Relaxed surfaces of PtCdO4H2 (C2/m)

Miller indices refer to the conventional cell with roughly a = 9.6 Å, b = 3.2 Å, c = 5.7 Å, beta = 99.9°. A slab's termination, or an adsorbate's site, needn't be the most stable one. Unless it was free, the lattice is the bulk crystal's, which may come from another functional.

A (100) slab (3 Cd, 6 H, 12 O and 3 Pt atoms), relaxed in r2SCAN:
24
Lattice="3.1942 0 0 0 5.8611 0 0 0 27.7115" pbc="T T F"
H 0 4.472 7.217
O 0 4.235 8.15
O 1.597 0.887 8.323
Pt 0 0.058 9.276
Cd 1.597 2.954 9.272
O 1.597 5.039 10.216
O 0 1.734 10.364
H 0 1.586 11.371
H 1.597 5.064 11.77
O 1.597 4.93 12.779
O 0 1.596 12.898
Pt 1.597 0.768 13.856
Cd 0 3.699 13.856
O 0 5.801 14.814
O 1.597 2.467 14.933
H 1.597 2.333 15.942
H 0 5.811 16.34
O 0 5.663 17.348
O 1.597 2.359 17.495
Pt 0 1.479 18.435
Cd 1.597 4.443 18.44
O 1.597 0.649 19.388
O 0 3.162 19.562
H 0 2.925 20.495
